Relaxed crystal structures

BaMnO3 (P63/mmc), relaxed in r2SCAN+U:
{"group": "P6_3/mmc", "cell": {"a": 5.682, "c": 18.809}, "sites": [["Ba", "2a", 0, 0, 0], ["Ba", "2b", 0, 0, 0.25], ["Ba", "4f", "1/3", "2/3", 0.1278], ["Mn", "4f", "1/3", "2/3", 0.5531], ["Mn", "4f", "1/3", "2/3", 0.6849], ["O", "6g", 0.5, 0, 0], ["O", "6h", 0.5178, 0.0356, 0.25], ["O", "12k", 0.1866, 0.3732, 0.6205]]}
